Relaxed structures: Zn0.4375Cd0.5625Se/Zn0.125Cd0.25Mg0.625Se on InP(001)

Each layer is strained to the substrate's lattice, and an alloy is one quasirandom cell.

Bulk Zn0.125Cd0.25Mg0.625Se, strained in its (001) plane (4 Cd, 10 Mg, 16 Se and 2 Zn atoms), relaxed in r2SCAN+rVV10:
32
Lattice="8.3226 0 0 0 8.3226 0 0 0 12.0401" pbc="T T T"
Zn 0.016 8.278 0.748
Mg 0.005 4.165 0.754
Mg 4.159 4.2 0.785
Cd 4.159 8.309 0.762
Se 6.25 4.217 2.228
Se 6.362 8.26 2.21
Se 2.074 4.276 2.271
Se 1.975 8.225 2.255
Cd 6.266 2.071 3.747
Zn 2.052 6.255 3.746
Cd 2.067 2.086 3.751
Mg 6.245 6.241 3.772
Se 0.052 6.242 5.202
Se 4.089 6.252 5.173
Se 4.168 2.079 5.344
Se 0.003 2.084 5.381
Mg 0.002 4.214 6.768
Mg 4.16 4.211 6.761
Mg 0.001 8.272 6.768
Mg 4.16 8.277 6.758
Se 2.083 8.255 8.243
Se 2.074 4.225 8.252
Se 6.25 4.184 8.275
Se 6.24 8.305 8.268
Cd 2.054 2.07 9.787
Mg 6.26 2.078 9.766
Mg 2.069 6.247 9.809
Mg 6.252 6.251 9.798
Se 4.162 6.189 11.24
Se 4.211 2.149 11.302
Se 0 6.285 11.326
Se 8.274 2.001 11.394

A superlattice of the two layers (21 Cd, 13 Mg, 48 Se and 14 Zn atoms), relaxed in r2SCAN:
96
Lattice="8.3226 0 0 0 8.3226 0 0 0 35.8603" pbc="T T T"
Zn 0.035 4.17 0.696
Cd 4.106 4.194 0.685
Zn 0.039 8.321 0.663
Cd 4.113 8.297 0.659
Se 6.346 8.296 2.049
Se 6.347 4.192 2.094
Se 1.967 0.085 2.179
Se 1.955 4.069 2.227
Zn 2.008 2.053 3.65
Cd 6.287 2.062 3.654
Cd 2.025 6.257 3.705
Cd 6.311 6.265 3.711
Se 4.032 2.074 5.045
Se 0.109 1.959 5.208
Se 4.166 6.238 5.225
Se 0.006 6.356 5.387
Cd 0.034 4.103 6.735
Cd 4.099 4.097 6.749
Zn 0.036 0.049 6.767
Cd 4.11 0.054 6.759
Se 6.352 0.121 8.176
Se 1.956 0.002 8.307
Se 6.242 4.043 8.279
Se 2.052 4.16 8.411
Zn 2.022 2.054 9.69
Zn 6.312 2.054 9.683
Zn 2.009 6.267 9.705
Cd 6.308 6.271 9.692
Se 4.166 2.046 10.91
Se 0.005 2.067 11.131
Se 4.043 6.251 11.051
Se 0.116 6.242 11.271
Zn 0.033 0.039 12.566
Cd 4.113 0.042 12.597
Zn 0.031 4.108 12.552
Cd 4.107 4.095 12.56
Se 6.356 0.019 13.969
Se 6.352 4.13 13.955
Se 1.953 0.125 14.099
Se 1.946 4.005 14.09
Cd 2.013 6.228 15.514
Cd 6.321 6.236 15.529
Zn 1.999 2.059 15.608
Cd 6.305 2.074 15.616
Se 4.036 2.137 16.991
Se 4.163 6.175 17.019
Se 0.114 2.014 17.196
Se 0.01 6.281 17.221
Cd 4.13 8.321 18.542
Mg 0.034 4.152 18.623
Mg 4.124 4.16 18.561
Zn 0.038 8.3 18.602
Se 6.222 4.195 20.001
Se 6.338 8.293 19.995
Se 2.097 4.276 20.116
Se 1.993 8.226 20.104
Mg 6.246 6.243 21.525
Cd 2.078 2.088 21.589
Cd 6.259 2.081 21.566
Zn 2.063 6.255 21.584
Se 0.032 6.243 23
Se 4.12 6.257 22.98
Se 4.177 2.089 23.172
Se 8.321 2.09 23.192
Mg 0.004 4.216 24.571
Mg 4.172 4.22 24.567
Mg 0.003 8.28 24.564
Mg 4.17 8.285 24.559
Se 2.082 4.236 26.039
Se 2.089 8.265 26.027
Se 6.257 4.18 26.074
Se 6.247 8.313 26.059
Cd 2.072 2.081 27.575
Mg 6.266 2.074 27.56
Mg 2.075 6.26 27.585
Mg 6.262 6.257 27.569
Se 4.171 6.186 29.013
Se 4.225 2.143 29.103
Se 0.004 6.299 29.074
Se 8.28 2.022 29.167
Mg 0.003 4.197 30.543
Zn 0.016 8.285 30.535
Mg 4.163 4.205 30.609
Cd 4.17 8.293 30.598
Se 6.274 4.251 32.033
Se 1.953 8.213 32.049
Se 6.392 8.242 32.03
Se 2.051 4.298 32.053
Cd 2.007 2.096 33.498
Cd 6.333 2.084 33.515
Mg 6.32 6.241 33.618
Zn 1.998 6.253 33.558
Se 4.078 6.245 34.873
Se 4.163 2.089 34.979
Se 0.091 6.236 35.142
Se 0.017 2.095 35.226
